Relaxed structures from a DFT study of F on C's site next to a vacancy of Si in SiC (P63mc); 4H polytype

They can include metastable forms, forms that only their symmetry keeps from distorting, and reference structures, such as a clean host or a free molecule. Many lattices were held, and may come from another functional. Learned potentials proposed many of the starting structures, and made any amorphous part.

A supercell with the defect (47 C, 1 F and 47 Si atoms, charge -1), relaxed in r2SCAN:
95
Lattice="9.2337 5.3311 0 -9.2337 5.3311 0 0 5.3311 10.0772" pbc="T T T"
Si 1.56 2.677 0.009
Si -6.152 5.322 0.007
Si -0.005 5.339 0.004
Si -1.541 2.821 0.072
Si 0.135 10.583 0.076
C -1.537 2.656 1.894
C 1.543 2.665 1.894
C -6.16 5.333 1.898
C -3.081 5.328 1.889
C 0.002 5.324 1.897
C 3.082 5.33 1.886
C -4.618 8 1.884
C -1.537 7.993 1.889
C 1.538 7.995 1.89
C 4.616 7.996 1.891
C -0.002 10.665 1.898
C 6.17 5.338 2.026
Si 0.012 1.78 2.529
Si -4.618 4.43 2.513
Si 1.559 4.448 2.513
Si -1.542 4.452 2.524
Si 4.664 4.469 2.489
Si -6.139 7.116 2.519
Si -3.084 7.121 2.505
Si -0.006 7.112 2.507
Si 3.089 7.096 2.513
Si 6.141 7.055 2.508
Si -1.592 9.787 2.499
Si 1.55 9.764 2.532
C -1.539 4.441 4.411
C 1.543 4.433 4.415
C -6.157 7.106 4.417
C -3.081 7.11 4.407
C 0.006 7.103 4.41
C 3.079 7.104 4.413
C 6.157 7.137 4.428
C -4.634 9.767 4.419
C -1.518 9.765 4.43
C 1.539 9.769 4.417
C 4.61 9.775 4.411
C 0 12.433 4.415
Si -3.094 5.329 5.016
Si 0.01 5.323 4.998
Si 3.086 5.326 5.042
Si -7.692 7.989 5.045
Si -4.623 8.011 5.04
Si -1.537 8.005 4.999
Si 1.547 7.993 5.037
Si 4.619 7.998 5.046
Si 7.688 7.993 5.047
Si -3.083 10.668 5.005
Si 0 10.654 5.049
Si 3.077 10.663 5.044
C 0.004 5.327 6.928
C -4.613 8.002 6.916
C -1.54 7.997 6.937
C 1.535 7.996 6.93
C 4.605 8 6.917
C -6.166 10.663 6.933
C -3.08 10.665 6.922
C -0.001 10.66 6.936
C 3.075 10.655 6.915
C 6.136 10.65 6.928
C -1.527 13.329 6.919
C 1.54 13.326 6.935
Si -1.565 6.206 7.216
Si -3.1 8.892 7.548
Si 1.547 6.229 7.559
Si -6.15 8.882 7.574
Si 0.009 8.891 7.558
Si 3.088 8.892 7.563
Si 6.154 8.853 7.619
Si 1.546 11.543 7.574
Si -4.62 11.562 7.566
Si -1.546 11.557 7.572
Si 4.589 11.569 7.621
Si -0.009 14.199 7.555
C 6.157 8.726 9.387
C -3.075 8.859 9.447
C 4.479 11.634 9.39
C 1.52 6.231 9.457
C -6.17 8.908 9.465
C 0 8.869 9.456
C 3.072 8.883 9.451
C -4.646 11.53 9.459
C -1.53 11.529 9.465
C 1.507 11.538 9.462
C -0.023 14.236 9.45
F -1.305 6.349 9.57
Si 4.658 8.028 10.055
Si -3.087 10.677 10.072
Si 3.129 10.684 10.059
Si -1.604 13.344 10.065
Si 1.55 13.313 10.075
Si 4.598 13.264 10.068

A supercell with the defect (47 C, 1 F and 47 Si atoms, charge -1), relaxed in HSE06:
95
Lattice="9.2337 5.3311 0 -9.2337 5.3311 0 0 5.3311 10.0772" pbc="T T T"
Si 1.56 2.678 0.009
Si -6.153 5.323 0.007
Si -0.005 5.339 0.005
Si -1.541 2.824 0.072
Si 0.137 10.583 0.077
C -1.537 2.656 1.895
C 1.542 2.665 1.895
C -6.161 5.333 1.898
C -3.081 5.328 1.89
C 0.002 5.323 1.898
C 3.082 5.33 1.887
C -4.618 7.999 1.884
C -1.537 7.994 1.89
C 1.538 7.995 1.891
C 4.616 7.996 1.891
C -0.003 10.665 1.899
C 6.17 5.338 2.033
Si 0.012 1.78 2.53
Si -4.619 4.43 2.512
Si 1.559 4.448 2.514
Si -1.542 4.452 2.524
Si 4.664 4.469 2.491
Si -6.139 7.116 2.519
Si -3.084 7.121 2.505
Si -0.007 7.112 2.508
Si 3.089 7.096 2.513
Si 6.14 7.054 2.511
Si -1.593 9.787 2.503
Si 1.549 9.763 2.532
C -1.539 4.442 4.412
C 1.543 4.433 4.416
C -6.157 7.105 4.417
C -3.08 7.109 4.408
C 0.006 7.102 4.411
C 3.078 7.103 4.413
C 6.157 7.138 4.429
C -4.636 9.765 4.42
C -1.516 9.764 4.432
C 1.539 9.769 4.417
C 4.609 9.774 4.41
C 0 12.433 4.416
Si -3.095 5.328 5.013
Si 0.011 5.322 4.998
Si 3.086 5.326 5.043
Si -7.692 7.988 5.045
Si -4.623 8.01 5.039
Si -1.537 8.005 5
Si 1.547 7.993 5.037
Si 4.618 7.998 5.045
Si 7.689 7.993 5.046
Si -3.083 10.668 5
Si 3.076 10.663 5.043
Si 0 10.655 5.05
C 0.003 5.327 6.929
C -4.613 8.002 6.915
C -1.54 7.996 6.938
C 1.535 7.996 6.931
C 4.605 8 6.916
C -6.165 10.663 6.934
C -3.08 10.665 6.92
C -0.001 10.661 6.937
C 3.075 10.655 6.913
C 6.135 10.65 6.926
C -1.527 13.329 6.918
C 1.541 13.326 6.936
Si -1.566 6.205 7.215
Si -3.101 8.893 7.548
Si 1.548 6.23 7.559
Si -6.149 8.881 7.575
Si 0.01 8.892 7.558
Si 3.088 8.893 7.564
Si 6.154 8.852 7.616
Si 1.548 11.543 7.575
Si -4.619 11.562 7.566
Si -1.547 11.557 7.572
Si 4.587 11.569 7.617
Si -0.009 14.199 7.556
C 6.157 8.721 9.383
C -3.075 8.86 9.447
C 4.474 11.638 9.386
C 1.521 6.231 9.457
C -6.172 8.909 9.466
C 0.001 8.87 9.457
C 3.072 8.883 9.451
C -4.647 11.53 9.459
C -1.529 11.527 9.466
C 1.506 11.537 9.463
C -0.022 14.235 9.451
F -1.297 6.355 9.563
Si 4.658 8.026 10.054
Si -3.088 10.678 10.072
Si 3.127 10.685 10.058
Si -1.603 13.341 10.064
Si 1.55 13.313 10.075
Si 4.596 13.266 10.066

A supercell with the defect (47 C, 1 F and 47 Si atoms, charge -1), relaxed in PBEsol:
95
Lattice="9.2337 5.3311 0 -9.2337 5.3311 0 0 5.3311 10.0772" pbc="T T T"
Si 1.558 2.676 0.01
Si -6.157 5.322 0.008
Si -0.007 5.336 0.005
Si -1.546 2.825 0.068
Si 0.137 10.577 0.073
C -1.538 2.654 1.894
C 1.541 2.664 1.895
C -6.161 5.334 1.899
C -3.081 5.329 1.89
C 0.002 5.322 1.899
C 3.081 5.329 1.887
C -4.62 7.998 1.884
C -1.535 7.991 1.891
C 1.538 7.993 1.891
C 4.616 7.998 1.891
C -0.004 10.665 1.899
C 6.171 5.337 2.007
Si 0.011 1.779 2.53
Si -4.619 4.433 2.515
Si 1.558 4.446 2.516
Si -1.542 4.452 2.525
Si 4.66 4.466 2.488
Si -6.141 7.115 2.521
Si -3.084 7.12 2.508
Si -0.005 7.109 2.511
Si 3.089 7.096 2.514
Si 6.141 7.059 2.506
Si -1.588 9.783 2.498
Si 1.55 9.763 2.532
C -1.538 4.442 4.412
C 1.544 4.433 4.416
C -6.156 7.106 4.417
C -3.081 7.11 4.408
C 0.007 7.102 4.413
C 3.079 7.104 4.413
C 6.157 7.137 4.423
C -4.632 9.767 4.414
C -1.519 9.766 4.426
C 1.539 9.77 4.417
C 4.611 9.776 4.411
C 0 12.434 4.415
Si -3.09 5.331 5.021
Si 0.01 5.323 5.005
Si 3.086 5.326 5.042
Si -7.691 7.989 5.046
Si -4.622 8.011 5.038
Si -1.537 8.003 5.005
Si 1.547 7.994 5.039
Si 4.619 7.999 5.045
Si 7.689 7.995 5.046
Si -3.082 10.67 5.002
Si 0 10.656 5.05
Si 3.078 10.663 5.044
C 0.009 5.324 6.93
C -4.611 8.001 6.915
C -1.54 8.004 6.938
C 1.536 7.997 6.931
C 4.607 8.002 6.916
C -6.162 10.663 6.933
C -3.079 10.668 6.918
C -0.001 10.664 6.937
C 3.078 10.655 6.915
C 6.136 10.651 6.93
C -1.528 13.331 6.919
C 1.543 13.325 6.936
Si -1.561 6.21 7.241
Si -3.099 8.897 7.546
Si 1.55 6.229 7.558
Si -6.147 8.881 7.574
Si 0.01 8.894 7.557
Si 3.088 8.893 7.564
Si 6.153 8.856 7.615
Si 1.549 11.544 7.575
Si -4.618 11.565 7.565
Si -1.548 11.56 7.572
Si 4.592 11.568 7.618
Si -0.005 14.199 7.555
C 6.156 8.735 9.393
C -3.081 8.866 9.445
C 4.489 11.63 9.396
C 1.52 6.232 9.455
F -1.329 6.332 9.528
C -6.171 8.906 9.466
C 0.001 8.868 9.454
C 3.071 8.882 9.452
C -4.648 11.533 9.459
C -1.531 11.53 9.466
C 1.509 11.533 9.463
C -0.021 14.227 9.45
Si 4.654 8.025 10.057
Si -3.089 10.681 10.072
Si 3.127 10.682 10.06
Si -1.601 13.341 10.068
Si 1.551 13.309 10.075
Si 4.597 13.27 10.069

A supercell with the defect (47 C, 1 F and 47 Si atoms, charge -1), relaxed in RPBE:
95
Lattice="9.2337 5.3311 0 -9.2337 5.3311 0 0 5.3311 10.0772" pbc="T T T"
Si 1.559 2.677 0.01
Si -6.155 5.322 0.008
Si -0.006 5.337 0.005
Si -1.549 2.832 0.069
Si 0.141 10.571 0.074
C -1.539 2.653 1.894
C 1.542 2.664 1.895
C -6.161 5.333 1.899
C -3.082 5.329 1.89
C 0.002 5.322 1.899
C 3.082 5.328 1.887
C -4.619 7.999 1.885
C -1.536 7.992 1.891
C 1.538 7.993 1.892
C 4.616 7.998 1.891
C -0.006 10.665 1.898
C 6.17 5.337 1.996
Si 0.011 1.779 2.529
Si -4.618 4.432 2.515
Si 1.558 4.447 2.516
Si -1.543 4.452 2.525
Si 4.663 4.468 2.488
Si -6.14 7.116 2.521
Si -3.084 7.12 2.508
Si -0.006 7.11 2.511
Si 3.089 7.096 2.514
Si 6.14 7.055 2.505
Si -1.592 9.784 2.498
Si 1.549 9.763 2.532
C -1.539 4.441 4.413
C 1.543 4.433 4.417
C -6.156 7.106 4.417
C -3.081 7.11 4.409
C 0.006 7.102 4.413
C 3.079 7.104 4.413
C 6.157 7.136 4.423
C -4.633 9.767 4.414
C -1.519 9.765 4.425
C 1.539 9.77 4.417
C 4.611 9.776 4.412
C 0 12.434 4.414
Si -3.09 5.331 5.023
Si 0.009 5.323 5.006
Si 3.086 5.326 5.042
Si -7.692 7.989 5.045
Si -4.622 8.01 5.039
Si -1.538 8.003 5.006
Si 1.547 7.993 5.038
Si 4.62 7.999 5.045
Si 7.689 7.994 5.046
Si -3.083 10.669 5.001
Si 0 10.656 5.049
Si 3.078 10.663 5.044
C 0.008 5.325 6.931
C -4.612 8 6.916
C -1.54 8.003 6.939
C 1.536 7.997 6.931
C 4.607 8.002 6.917
C -6.162 10.662 6.933
C -3.079 10.668 6.918
C -0.001 10.664 6.937
C 3.078 10.655 6.916
C 6.136 10.65 6.933
C -1.529 13.331 6.92
C 1.543 13.324 6.936
Si -1.562 6.209 7.245
Si -3.1 8.896 7.546
Si 1.549 6.229 7.558
Si -6.148 8.881 7.574
Si 0.009 8.894 7.556
Si 3.089 8.893 7.564
Si 6.154 8.857 7.62
Si 1.549 11.543 7.575
Si -4.618 11.564 7.566
Si -1.548 11.56 7.572
Si 4.592 11.568 7.622
Si -0.006 14.198 7.555
C 6.157 8.752 9.399
C -3.083 8.866 9.445
C 4.503 11.622 9.402
C 1.519 6.232 9.455
F -1.352 6.321 9.517
C -6.17 8.905 9.466
C 0 8.867 9.454
C 3.072 8.883 9.453
C -4.648 11.535 9.459
C -1.531 11.531 9.466
C 1.511 11.533 9.463
C -0.021 14.225 9.45
Si 4.658 8.029 10.057
Si -3.09 10.681 10.072
Si 3.131 10.683 10.06
Si -1.604 13.343 10.067
Si 1.551 13.309 10.075
Si 4.597 13.265 10.069
